Relaxed point defects in Pb2MgO5 (Cmcm)

Each is one defect in a periodic cell, named by the atoms that it adds and removes. Nearby atoms may have rearranged, and its site needn't be the most stable one. Unless it was free, the lattice is the bulk crystal's, which may come from another functional.

Sn in place of one Pb atom (Mg10O50Pb19Sn, charge +2), loosely relaxed in r2SCAN:
80
Lattice="0 0 -10.4585 0 10.8121 0 10.2932 5.4061 0" pbc="T T T"
Pb 4.221 12.175 -9.797
Pb 2.054 6.822 -9.678
Pb 6.157 6.842 -9.714
O 4.103 7.516 -9.673
Pb 8.27 12.306 -9.724
Sn 10.137 6.949 -9.607
O 0.025 7.64 -9.618
O 8.23 7.561 -9.57
O 6.206 12.987 -9.628
O 1.959 4.663 -9.265
O 9.958 15.786 -9.318
O 5.996 4.805 -9.224
O 4.056 10.169 -9.246
O 8.134 10.251 -9.226
O 3.804 2.413 -8
O 0.26 2.487 -7.91
Mg 10.243 14.276 -7.852
Mg 6.273 3.415 -7.848
O 2.06 7.995 -7.842
O 6.131 7.989 -7.837
Mg 4.108 8.757 -7.831
Mg 8.049 8.858 -7.821
O 8.244 13.44 -7.838
Mg 2.054 3.457 -7.695
O 6.224 4.849 -6.467
O 4.205 10.223 -6.467
O 0.075 10.308 -6.457
O 8.312 10.276 -6.46
O 2.156 4.927 -6.443
O 8.266 7.624 -6.09
O 6.096 13.008 -6.114
O 4.112 7.592 -5.974
Pb 4.07 12.252 -5.972
Pb 8.198 12.312 -5.951
O 10.264 13.05 -6.008
Pb 0.001 1.514 -5.886
O 2.048 2.239 -5.902
Pb 6.179 6.886 -5.936
Pb 2.032 6.958 -5.907
Pb 2.087 4.02 -4.494
Pb 6.155 3.961 -4.503
Pb 4.142 9.36 -4.489
Pb 8.245 9.4 -4.489
Pb 10.278 14.789 -4.498
O 4.121 3.25 -4.422
O 0.005 3.292 -4.434
O 6.218 8.649 -4.412
O 2.051 8.698 -4.412
O 8.203 14.068 -4.441
O 1.952 6.035 -3.958
O 6.16 5.998 -3.985
O 4.01 11.399 -3.999
O 8.113 11.436 -3.987
O 10.152 6 -3.9
Mg 0.059 2.097 -2.611
O 2.033 2.883 -2.621
Mg 6.208 7.427 -2.599
Mg 2.046 7.476 -2.591
O 4.126 8.202 -2.617
O 8.301 8.261 -2.573
Mg 4.125 12.814 -2.615
Mg 8.229 12.876 -2.599
O 6.14 13.653 -2.577
O 10.282 13.701 -2.597
O 4.407 11.331 -1.272
O 0.857 0.621 -1.232
O 2.026 6.005 -1.202
O 6.316 5.973 -1.217
O 8.413 11.42 -1.22
Pb 2.008 3.97 -0.795
O 2.064 8.612 -0.759
O 6.188 8.601 -0.763
O 8.245 14.085 -0.777
O 4.015 3.146 -0.712
Pb 6.15 3.934 -0.712
Pb 0.045 9.329 -0.693
Pb 4.12 9.295 -0.74
Pb 8.203 9.384 -0.717
O 10.254 8.493 -0.626
O 1.659 1.167 -0.083

Sn in place of one Pb atom (Mg10O50Pb19Sn, charge +4), loosely relaxed in r2SCAN:
80
Lattice="0 0 -10.4585 0 10.8121 0 10.2932 5.4061 0" pbc="T T T"
Pb 6.105 6.846 -9.7
O 4.053 7.573 -9.721
Pb 4.279 12.208 -9.736
Pb 8.241 12.256 -9.682
Pb 2.052 6.792 -9.583
O 0.024 7.612 -9.624
O 6.224 13.005 -9.566
Sn 10.047 6.917 -9.548
O 8.179 7.556 -9.479
O 9.988 15.762 -9.45
O 1.906 4.646 -9.31
O 3.875 10.202 -9.269
O 5.955 4.806 -9.232
O 8.196 10.195 -9.237
O 3.843 2.455 -7.962
O 0.432 2.354 -7.939
Mg 6.272 3.441 -7.834
O 2.033 8.011 -7.825
O 6.029 8.009 -7.841
Mg 4.045 8.802 -7.823
Mg 7.903 8.876 -7.81
O 8.271 13.453 -7.846
Mg 10.242 14.255 -7.83
Mg 2.099 3.457 -7.715
O 6.17 4.878 -6.469
O 2.098 4.966 -6.481
O 4.147 10.257 -6.468
O 8.173 10.33 -6.502
O 10.274 15.738 -6.465
O 8.254 7.647 -6.145
O 6.102 13.048 -6.107
O 10.262 13.071 -5.996
O 2.061 2.258 -5.87
Pb 6.157 6.899 -5.933
Pb 10.292 6.933 -5.893
Pb 2.019 6.976 -5.863
O 4.085 7.619 -5.945
Pb 4.091 12.278 -5.943
Pb 8.185 12.353 -5.938
Pb 8.2 9.421 -4.555
Pb 2.101 4.026 -4.535
Pb 6.145 3.991 -4.502
O 10.261 8.73 -4.51
Pb 4.125 9.374 -4.495
Pb 10.247 14.813 -4.502
O 4.122 3.257 -4.372
O 6.204 8.648 -4.413
O 2.022 8.723 -4.389
O 8.186 14.089 -4.428
O 6.195 6.016 -3.98
O 4.069 11.401 -3.973
O 8.146 11.434 -3.996
O 2.002 6.015 -3.929
O 10.254 6.016 -3.849
Mg 10.258 7.646 -2.733
O 1.933 2.935 -2.624
Mg 6.184 7.43 -2.595
Mg 2.06 7.523 -2.625
O 4.12 8.228 -2.603
O 8.312 8.315 -2.58
Mg 4.225 12.8 -2.593
Mg 8.163 12.834 -2.599
O 10.248 13.639 -2.625
O 6.142 13.667 -2.568
O 6.296 5.992 -1.204
O 1.997 6.143 -1.152
O 1.663 10.971 -1.152
O 4.585 11.367 -1.213
O 8.448 11.405 -1.192
Pb 2.025 4.06 -0.861
O 2.031 8.818 -0.836
Pb 4.181 9.341 -0.76
O 8.164 14.025 -0.778
O 0.047 2.783 -0.664
O 3.977 3.138 -0.726
Pb 6.109 3.956 -0.722
O 6.208 8.596 -0.748
Pb 8.22 9.361 -0.726
Pb 10.201 14.56 -0.724
O 1.817 11.71 -0.13

Sn in place of one Pb atom (Mg10O50Pb19Sn, charge +3, atomic moments summing to 0.9 μB), loosely relaxed in r2SCAN:
80
Lattice="0 0 -10.4585 0 10.8121 0 10.2932 5.4061 0" pbc="T T T"
O 1.783 1.101 -10.42
Pb 4.267 12.188 -9.755
Pb 2.057 6.81 -9.658
Pb 6.129 6.847 -9.706
O 4.082 7.537 -9.689
Pb 8.255 12.283 -9.708
Sn 10.082 6.951 -9.566
O 0.016 7.626 -9.611
O 6.223 13.01 -9.615
O 8.193 7.575 -9.508
O 9.953 15.787 -9.422
O 1.897 4.647 -9.295
O 3.96 10.182 -9.252
O 5.939 4.809 -9.235
O 8.133 10.23 -9.238
O 3.87 2.453 -7.969
O 0.352 2.441 -7.92
Mg 6.239 3.429 -7.842
O 2.04 7.997 -7.843
O 6.072 8.002 -7.833
Mg 4.071 8.777 -7.825
Mg 7.944 8.884 -7.81
O 8.243 13.454 -7.846
Mg 10.237 14.261 -7.843
Mg 2.1 3.46 -7.71
O 2.197 4.941 -6.468
O 6.224 4.866 -6.467
O 4.2 10.244 -6.464
O 0.024 10.332 -6.472
O 8.24 10.317 -6.488
O 8.251 7.639 -6.115
O 6.097 13.036 -6.095
O 4.089 7.609 -5.961
Pb 8.185 12.351 -5.951
O 10.257 13.067 -6.01
O 2.056 2.253 -5.889
Pb 6.158 6.891 -5.934
Pb 10.282 6.942 -5.898
Pb 2.018 6.96 -5.902
Pb 4.082 12.268 -5.95
Pb 2.104 4.024 -4.519
Pb 6.15 3.977 -4.5
O 10.275 8.738 -4.491
Pb 4.123 9.359 -4.491
Pb 8.205 9.421 -4.534
Pb 10.264 14.807 -4.51
O 4.122 3.25 -4.382
O 6.201 8.647 -4.418
O 2.03 8.699 -4.412
O 8.198 14.087 -4.429
O 1.927 6.022 -3.957
O 6.133 6.007 -3.979
O 4.007 11.392 -3.982
O 8.088 11.444 -4
O 10.219 6.02 -3.878
Mg 10.27 7.625 -2.725
O 1.97 2.888 -2.628
Mg 6.185 7.432 -2.597
Mg 2.052 7.474 -2.606
O 4.113 8.208 -2.611
O 8.289 8.303 -2.595
Mg 4.166 12.793 -2.596
Mg 8.2 12.853 -2.601
O 6.142 13.659 -2.569
O 10.269 13.677 -2.619
O 2.036 6.019 -1.196
O 6.352 5.982 -1.207
O 4.524 11.338 -1.236
O 8.454 11.396 -1.21
O 1.535 11.247 -1.107
Pb 2.024 3.976 -0.821
O 2.037 8.611 -0.778
O 6.175 8.597 -0.754
Pb 4.106 9.318 -0.752
O 8.222 14.044 -0.783
O 4.002 3.126 -0.715
Pb 6.138 3.945 -0.722
O 10.272 8.28 -0.676
Pb 8.189 9.36 -0.722
Pb 10.291 14.627 -0.708

N in place of one O atom (Mg10NO49Pb20, charge -1), loosely relaxed in r2SCAN:
80
Lattice="0 0 -10.4585 0 10.8121 0 10.2932 5.4061 0" pbc="T T T"
O 2.125 2.163 -9.723
Pb 2.059 6.852 -9.739
Pb 6.158 6.872 -9.742
O 0.001 7.526 -9.669
O 4.107 7.57 -9.675
O 8.172 7.572 -9.714
Pb 4.138 12.278 -9.742
Pb 8.235 12.259 -9.739
O 6.188 12.978 -9.676
Pb 0.002 1.466 -9.636
O 2.122 4.817 -9.225
O 6.179 4.82 -9.227
O 0.003 10.175 -9.221
O 4.1 10.226 -9.228
O 8.148 10.225 -9.223
O 4.149 2.58 -7.845
N 0 2.655 -7.844
Mg 2.099 3.366 -7.847
Mg 6.185 3.37 -7.845
O 2.057 7.973 -7.846
O 6.143 7.986 -7.844
Mg 0.001 8.737 -7.846
Mg 4.108 8.776 -7.845
Mg 8.192 8.773 -7.842
O 8.237 13.38 -7.846
O 2.119 4.817 -6.465
O 6.181 4.82 -6.463
O 4.105 10.226 -6.462
O 8.153 10.226 -6.462
O 10.29 15.582 -6.47
Pb 0 1.466 -6.054
O 2.123 2.162 -5.97
Pb 2.059 6.854 -5.954
O 0 7.526 -6.023
O 4.107 7.569 -6.015
O 8.17 7.571 -5.972
Pb 8.235 12.262 -5.952
O 6.187 12.978 -6.015
Pb 6.157 6.872 -5.947
Pb 4.136 12.278 -5.948
Pb 2.063 3.922 -4.505
Pb 6.186 3.949 -4.498
Pb 8.23 9.332 -4.502
Pb 0 9.37 -4.516
Pb 4.106 9.354 -4.498
O -0.001 3.268 -4.427
O 4.143 3.261 -4.403
O 2.05 8.649 -4.438
O 6.15 8.667 -4.402
O 8.243 14.056 -4.439
O 0.001 0.626 -4.052
O 2.046 5.98 -3.991
O 6.145 5.992 -3.983
O 4.155 11.397 -3.984
O 8.256 11.389 -3.989
O 2.069 2.802 -2.615
Mg 2.048 7.438 -2.617
Mg 10.291 7.448 -2.615
Mg 6.158 7.452 -2.615
O 4.086 8.221 -2.616
O 8.222 8.212 -2.614
O 0.001 8.258 -2.617
Mg 8.248 12.846 -2.616
Mg 4.137 12.857 -2.616
O 6.209 13.627 -2.616
O 2.05 5.982 -1.245
O 6.15 5.992 -1.247
O 10.291 6.032 -1.179
O 4.161 11.398 -1.248
O 8.261 11.389 -1.244
O 4.143 3.261 -0.83
O 2.05 8.648 -0.795
O 6.15 8.666 -0.826
O 10.292 8.674 -0.802
O 8.243 14.054 -0.792
Pb 2.063 3.926 -0.728
Pb 6.187 3.949 -0.735
Pb 8.23 9.334 -0.725
Pb 0 9.37 -0.717
Pb 4.107 9.354 -0.734

N in place of one O atom (Mg10NO49Pb20, charge +1), loosely relaxed in r2SCAN:
80
Lattice="0 0 -10.4585 0 10.8121 0 10.2932 5.4061 0" pbc="T T T"
O 2.016 2.147 -9.698
Pb 2.019 6.812 -9.718
Pb 6.157 6.826 -9.714
Pb 10.24 6.886 -9.724
O 4.084 7.494 -9.658
Pb 4.062 12.238 -9.675
Pb 8.137 12.264 -9.686
O 8.185 7.557 -9.63
O 10.234 12.894 -9.64
O 6.102 12.957 -9.586
O 2.157 4.795 -9.189
O 6.152 4.8 -9.179
O 8.19 10.236 -9.178
O 4.208 10.182 -9.139
O 10.138 15.63 -9.128
O 2.031 7.939 -7.855
O 10.242 8.1 -7.907
Mg 4.117 8.596 -7.893
Mg 10.249 14 -7.927
O 4.066 2.634 -7.825
Mg 1.948 3.425 -7.791
Mg 6.145 3.38 -7.796
O 6.096 7.964 -7.836
Mg 8.181 8.833 -7.802
O 8.215 13.409 -7.801
O 2.01 11.15 -7.698
N 2.219 10.305 -6.872
O 3.536 10.269 -6.517
O 6.094 4.825 -6.39
O 1.758 4.918 -6.414
O 8.131 10.323 -6.419
Pb 10.162 6.783 -6.099
O 4.07 7.665 -5.968
O 8.084 7.708 -5.998
O 6.154 12.978 -5.985
O 10.282 13.327 -5.978
O 2.052 2.292 -5.927
Pb 1.961 6.948 -5.862
Pb 6.112 6.89 -5.923
Pb 8.272 12.354 -5.865
Pb 4.094 12.515 -5.882
Pb 1.923 3.946 -4.459
Pb 8.208 9.36 -4.476
Pb 6.153 3.972 -4.401
O 10.208 8.419 -4.363
O 6.101 8.725 -4.351
O 8.154 14.018 -4.364
O 4.073 3.309 -4.325
O 2.068 8.614 -4.289
Pb 4.063 9.274 -4.308
Pb 10.25 14.951 -4.175
O 4.136 11.368 -4.072
O 6.239 6.039 -3.958
O 2.049 5.977 -3.936
O 8.498 11.375 -3.939
O 1.981 2.794 -2.57
O 8.19 8.239 -2.56
Mg 4.091 12.819 -2.567
Mg 8.219 12.809 -2.551
O 6.134 13.597 -2.559
Mg 1.978 7.4 -2.52
Mg 6.162 7.433 -2.537
O 4.083 8.138 -2.47
Mg 10.225 7.631 -2.445
O 10.249 13.532 -2.442
O 10.238 5.963 -1.283
O 1.966 5.937 -1.2
O 6.166 5.942 -1.212
O 4.02 11.339 -1.199
O 8.026 11.384 -1.188
O 4.09 3.188 -0.774
Pb 2.057 3.905 -0.681
Pb 6.123 3.906 -0.676
O 2.015 8.648 -0.676
O 6.14 8.613 -0.74
O 10.237 8.697 -0.713
Pb 8.157 9.359 -0.669
O 8.174 14.037 -0.717
Pb 4.091 9.305 -0.637
Pb 10.235 14.718 -0.633

N in place of one O atom (Mg10NO49Pb20, charge +3), loosely relaxed in r2SCAN:
80
Lattice="0 0 -10.4585 0 10.8121 0 10.2932 5.4061 0" pbc="T T T"
Pb 2.019 6.82 -9.755
O 2.009 2.153 -9.654
Pb 6.166 6.824 -9.706
Pb 10.244 6.86 -9.704
O 4.088 7.509 -9.66
Pb 4.062 12.234 -9.687
Pb 8.142 12.261 -9.721
O 10.235 12.912 -9.697
O 8.204 7.563 -9.595
O 6.102 12.966 -9.593
O 2.114 4.809 -9.169
O 6.155 4.802 -9.176
O 4.169 10.191 -9.134
O 8.202 10.243 -9.147
O 10.127 15.622 -9.146
Mg 10.249 13.982 -7.98
O 2.025 7.92 -7.865
Mg 4.119 8.61 -7.895
O 4.047 2.609 -7.782
Mg 1.981 3.394 -7.785
Mg 6.144 3.383 -7.799
O 6.117 7.963 -7.792
O 10.255 7.975 -7.773
Mg 8.176 8.787 -7.791
O 8.221 13.38 -7.809
O 1.888 11.129 -7.613
N 2.154 10.275 -6.811
O 3.482 10.265 -6.51
O 1.816 4.848 -6.38
O 6.048 4.815 -6.391
O 8.136 10.234 -6.386
O 8.168 7.581 -5.962
O 4.06 7.686 -5.955
O 6.168 12.986 -5.965
O 10.289 13.286 -6.025
Pb 1.999 6.909 -5.923
Pb 6.111 6.868 -5.919
Pb 10.218 6.91 -5.899
Pb 8.238 12.307 -5.925
Pb 4.104 12.48 -5.878
O 2.007 2.226 -5.849
Pb 1.975 3.99 -4.399
Pb 6.144 3.986 -4.411
O 6.114 8.697 -4.392
Pb 8.178 9.39 -4.42
O 8.204 14.111 -4.426
Pb 10.252 14.857 -4.42
O 4.065 3.283 -4.342
O 10.213 8.469 -4.314
O 2.021 8.709 -4.312
Pb 4.071 9.283 -4.324
O 4.175 11.363 -4.078
O 6.226 6.04 -3.959
O 2.047 6.053 -3.968
O 8.457 11.443 -3.979
O 1.98 2.826 -2.559
O 8.194 8.266 -2.551
Mg 4.104 12.811 -2.566
Mg 8.2 12.848 -2.569
O 6.153 13.611 -2.597
O 10.24 13.686 -2.587
Mg 1.987 7.445 -2.534
Mg 6.16 7.426 -2.533
O 4.077 8.154 -2.504
Mg 10.227 7.654 -2.399
O 10.248 5.976 -1.297
O 1.955 5.936 -1.232
O 6.176 5.945 -1.208
O 4.027 11.334 -1.208
O 8.083 11.374 -1.215
O 4.094 3.181 -0.769
Pb 2.059 3.913 -0.651
Pb 6.132 3.915 -0.678
O 1.998 8.643 -0.717
O 6.141 8.608 -0.727
O 10.24 8.683 -0.659
O 8.185 14.029 -0.75
Pb 10.23 14.749 -0.677
Pb 4.085 9.307 -0.639
Pb 8.158 9.359 -0.632

N in place of one O atom (Mg10NO49Pb20, atomic moments summing to 0.8 μB), loosely relaxed in r2SCAN:
80
Lattice="0 0 -10.4585 0 10.8121 0 10.2932 5.4061 0" pbc="T T T"
Pb 0.006 1.319 -9.789
O 2.087 2.011 -9.689
Pb 2.095 6.788 -9.698
Pb 6.147 6.817 -9.711
O 8.225 7.421 -9.679
Pb 4.166 12.223 -9.717
Pb 8.219 12.193 -9.701
O 0.008 7.435 -9.603
O 4.111 7.532 -9.596
O 6.202 12.935 -9.598
O 2.289 4.739 -9.185
O 6.297 4.78 -9.21
O 0.008 10.114 -9.193
O 8.054 10.145 -9.183
O 4.024 10.19 -9.208
O 0.009 2.54 -8.021
Mg 2.078 3.183 -7.984
Mg 8.231 8.599 -7.963
O 4.111 2.599 -7.852
Mg 6.14 3.398 -7.808
O 2.06 7.982 -7.8
O 6.202 8.009 -7.849
Mg 0.01 8.702 -7.795
Mg 4.179 8.808 -7.806
O 8.256 13.387 -7.8
O 0.997 5.141 -6.977
O 9.152 10.456 -6.849
N 10.286 9.947 -6.513
O 6.036 4.889 -6.441
O 0.014 10.176 -6.429
O 4.273 10.302 -6.439
Pb 0.01 1.401 -6.171
O 1.994 2.217 -6.194
O 8.318 7.606 -6.176
O 4.199 7.679 -5.997
O 6.124 13.078 -6.003
Pb 6.248 6.931 -5.929
Pb 4.066 12.345 -5.929
Pb 2.108 7.145 -5.827
O 0.011 7.671 -5.844
Pb 8.213 12.538 -5.832
Pb 6.061 4.008 -4.456
Pb 4.256 9.42 -4.451
O 4.014 3.282 -4.407
O 6.3 8.684 -4.398
O 2.106 8.835 -4.358
Pb 0.008 9.491 -4.363
O 8.208 14.24 -4.361
Pb 1.854 3.879 -4.304
Pb 8.458 9.277 -4.288
O 0.013 0.853 -4.094
O 2.356 6.069 -4.09
O 7.959 11.477 -4.089
O 6.308 6.036 -3.977
O 3.994 11.447 -3.979
Mg 2.148 7.426 -2.605
Mg 6.209 7.409 -2.553
O 0.011 8.17 -2.622
O 4.17 8.226 -2.606
Mg 4.102 12.82 -2.559
Mg 8.165 12.828 -2.606
O 6.141 13.629 -2.607
Mg 0.009 1.882 -2.396
O 2.008 2.615 -2.41
O 8.299 8 -2.386
O 0.009 0.362 -1.246
O 2.007 5.899 -1.238
O 6.003 5.935 -1.216
O 4.299 11.34 -1.222
O 8.304 11.303 -1.24
O 2.084 8.55 -0.779
O 8.231 13.953 -0.779
O 0.013 3.179 -0.654
O 4.153 3.186 -0.75
Pb 2.091 3.853 -0.674
Pb 6.186 3.904 -0.707
O 6.158 8.596 -0.745
Pb 0.012 9.158 -0.666
Pb 4.127 9.308 -0.704
Pb 8.224 9.256 -0.668

N in place of one O atom (Mg10NO49Pb20, charge +2, atomic moments summing to 0.9 μB), loosely relaxed in r2SCAN:
80
Lattice="0 0 -10.4585 0 10.8121 0 10.2932 5.4061 0" pbc="T T T"
O 2.011 2.143 -9.666
Pb 2.02 6.813 -9.737
Pb 6.163 6.823 -9.711
Pb 10.239 6.876 -9.717
O 4.085 7.499 -9.663
Pb 4.062 12.239 -9.689
Pb 8.141 12.263 -9.706
O 10.239 12.903 -9.676
O 8.195 7.561 -9.614
O 6.103 12.96 -9.592
O 2.135 4.801 -9.182
O 6.155 4.8 -9.179
O 8.198 10.242 -9.164
O 4.177 10.19 -9.132
O 10.134 15.627 -9.138
Mg 10.251 13.993 -7.955
O 2.027 7.931 -7.857
Mg 4.115 8.603 -7.897
O 4.058 2.618 -7.807
Mg 1.977 3.408 -7.792
Mg 6.146 3.381 -7.799
O 6.105 7.964 -7.815
O 10.248 8.046 -7.845
Mg 8.169 8.81 -7.801
O 8.222 13.392 -7.806
O 1.913 11.128 -7.61
N 2.181 10.275 -6.813
O 3.507 10.271 -6.505
O 6.059 4.819 -6.395
O 1.796 4.88 -6.401
O 8.122 10.278 -6.408
Pb 10.191 6.88 -5.995
O 4.069 7.681 -5.962
O 8.121 7.654 -5.983
O 6.157 12.983 -5.978
O 10.284 13.297 -6.002
O 2.035 2.261 -5.894
Pb 1.983 6.921 -5.889
Pb 6.117 6.874 -5.918
Pb 8.253 12.325 -5.894
Pb 4.098 12.498 -5.878
Pb 8.195 9.377 -4.454
Pb 1.958 3.972 -4.433
Pb 6.146 3.982 -4.409
O 6.108 8.706 -4.376
O 8.169 14.053 -4.398
O 4.07 3.296 -4.33
O 10.216 8.463 -4.338
O 2.053 8.646 -4.301
Pb 4.07 9.278 -4.308
Pb 10.246 14.88 -4.303
O 4.165 11.363 -4.076
O 6.241 6.037 -3.957
O 8.478 11.409 -3.957
O 2.054 6.014 -3.949
O 1.98 2.812 -2.565
O 8.194 8.259 -2.556
Mg 4.098 12.814 -2.569
Mg 8.201 12.83 -2.561
O 6.142 13.602 -2.576
Mg 1.988 7.421 -2.527
Mg 6.165 7.43 -2.536
O 4.085 8.143 -2.486
O 10.244 13.602 -2.515
Mg 10.226 7.644 -2.425
O 10.247 5.973 -1.294
O 1.958 5.937 -1.216
O 6.174 5.947 -1.21
O 4.019 11.336 -1.205
O 8.06 11.38 -1.201
O 4.091 3.186 -0.772
Pb 2.059 3.911 -0.666
Pb 6.129 3.914 -0.679
O 2.007 8.646 -0.702
O 6.139 8.615 -0.731
O 10.242 8.696 -0.683
O 8.181 14.034 -0.734
Pb 10.23 14.736 -0.662
Pb 4.088 9.308 -0.637
Pb 8.158 9.362 -0.648

Cu in place of one Mg atom (CuMg9O50Pb20, charge -1, atomic moments summing to 1.8 μB), loosely relaxed in r2SCAN:
80
Lattice="0 0 -10.4585 0 10.8121 0 10.2932 5.4061 0" pbc="T T T"
Pb 0 1.488 -9.726
O 2.064 2.159 -9.66
Pb 2.064 6.878 -9.707
Pb 6.187 6.852 -9.744
O 4.148 7.548 -9.75
O 8.231 7.568 -9.659
Pb 4.108 12.255 -9.744
Pb 8.229 12.286 -9.705
O 6.146 12.956 -9.746
O 0.001 7.622 -9.498
O 2.077 4.817 -9.225
O 6.128 4.805 -9.229
O 4.145 10.209 -9.229
O 8.198 10.226 -9.224
O 10.259 15.641 -9.195
O 0 2.622 -7.848
O 4.126 2.568 -7.847
Mg 2.079 3.37 -7.846
Mg 6.115 3.36 -7.845
O 2.25 7.944 -7.844
O 6.163 7.975 -7.848
Mg 4.176 8.765 -7.844
Mg 8.212 8.778 -7.847
O 8.045 13.356 -7.844
Cu 10.291 14.293 -7.844
O 2.092 4.817 -6.469
O 6.143 4.804 -6.459
O 0.046 10.234 -6.493
O 4.165 10.208 -6.458
O 8.209 10.224 -6.469
O -0.001 7.618 -6.192
Pb 0.002 1.488 -5.968
O 2.065 2.16 -6.032
Pb 2.062 6.876 -5.983
Pb 6.186 6.854 -5.95
O 8.231 7.565 -6.04
Pb 8.229 12.282 -5.984
O 4.147 7.546 -5.941
Pb 4.107 12.258 -5.95
O 6.146 12.953 -5.948
Pb 6.171 3.924 -4.495
Pb 2.053 3.959 -4.502
O 2.044 8.651 -4.453
O 10.292 8.654 -4.457
Pb 4.123 9.329 -4.493
Pb 0.003 9.352 -4.52
Pb 8.24 9.368 -4.503
O 8.251 14.061 -4.462
O 4.099 3.254 -4.398
O 6.195 8.66 -4.399
O 1.967 6.011 -4.008
O 6.227 5.978 -3.987
O 10.27 5.993 -4.015
O 4.061 11.383 -3.986
O 8.313 11.421 -4.007
O 2.028 2.82 -2.618
Mg 2.029 7.448 -2.616
Mg 6.205 7.437 -2.617
Mg 10.291 7.446 -2.619
O -0.001 8.242 -2.615
O 4.097 8.195 -2.614
O 8.264 8.231 -2.617
Mg 4.089 12.842 -2.617
Mg 8.265 12.857 -2.615
O 6.198 13.604 -2.616
O 4.076 11.382 -1.25
O 0.014 0.588 -1.221
O 1.986 6.011 -1.224
O 6.237 5.978 -1.25
O 8.324 11.42 -1.223
O 4.1 3.251 -0.832
O 2.04 8.655 -0.771
O 6.192 8.659 -0.832
O 10.292 8.656 -0.773
O 8.249 14.059 -0.772
Pb 6.17 3.928 -0.736
Pb 2.055 3.957 -0.734
Pb 4.121 9.331 -0.736
Pb 8.236 9.366 -0.732
Pb 10.291 14.76 -0.712

Cu in place of one Mg atom (CuMg9O50Pb20, charge +1, atomic moments summing to 1.9 μB), loosely relaxed in r2SCAN:
80
Lattice="0 0 -10.4585 0 10.8121 0 10.2932 5.4061 0" pbc="T T T"
Pb 0.001 1.46 -9.722
O 2.056 2.159 -9.666
Pb 2.08 6.86 -9.727
Pb 6.175 6.874 -9.736
O 8.24 7.564 -9.665
Pb 4.119 12.281 -9.735
Pb 8.214 12.266 -9.728
O 4.113 7.58 -9.644
O 6.183 12.988 -9.643
O 0.001 7.56 -9.525
O 2.078 4.821 -9.22
O 6.154 4.832 -9.23
O 4.125 10.237 -9.229
O 8.2 10.226 -9.22
O 10.286 15.572 -9.189
O 0 2.574 -7.845
O 4.11 2.59 -7.845
Mg 2.071 3.367 -7.846
Mg 6.134 3.406 -7.846
O 6.183 7.994 -7.846
O 2.038 8.064 -7.845
Cu -0.001 8.736 -7.845
Mg 4.161 8.811 -7.846
Mg 8.22 8.772 -7.846
O 8.254 13.466 -7.846
O 2.082 4.821 -6.471
O 6.159 4.832 -6.461
O 4.134 10.238 -6.461
O 8.205 10.227 -6.471
O 10.287 15.573 -6.502
O -0.001 7.561 -6.166
Pb 0 1.461 -5.969
O 2.054 2.159 -6.026
Pb 2.077 6.86 -5.964
Pb 6.174 6.875 -5.957
O 4.11 7.58 -6.048
O 8.239 7.563 -6.027
Pb 4.118 12.281 -5.956
Pb 8.213 12.267 -5.964
O 6.181 12.987 -6.048
O 0.001 3.226 -4.452
Pb 2.055 3.945 -4.504
Pb 6.178 3.955 -4.503
O 2.045 8.635 -4.464
Pb 8.24 9.349 -4.504
Pb 4.119 9.361 -4.503
O 8.248 14.04 -4.463
Pb 10.292 14.735 -4.509
O 4.12 3.246 -4.435
O 6.174 8.651 -4.435
O 0.002 0.563 -4.023
O 2.002 5.995 -4.003
O 6.18 5.999 -3.994
O 4.115 11.405 -3.994
O 8.293 11.4 -4.003
Mg 0.001 2.029 -2.616
O 2.051 2.824 -2.617
Mg 2.048 7.436 -2.616
Mg 6.179 7.448 -2.617
O 0.001 8.226 -2.617
O 4.093 8.239 -2.616
O 8.242 8.229 -2.617
Mg 8.247 12.841 -2.616
Mg 4.114 12.856 -2.617
O 6.199 13.645 -2.617
O 0.006 0.564 -1.21
O 2.005 5.995 -1.23
O 6.186 5.999 -1.24
O 4.123 11.406 -1.24
O 8.3 11.4 -1.23
O -0.001 3.225 -0.78
O 4.12 3.246 -0.797
O 2.043 8.634 -0.768
O 6.173 8.65 -0.798
O 8.249 14.039 -0.769
Pb 2.054 3.944 -0.729
Pb 6.178 3.955 -0.729
Pb -0.001 9.329 -0.724
Pb 8.239 9.35 -0.729
Pb 4.117 9.363 -0.73
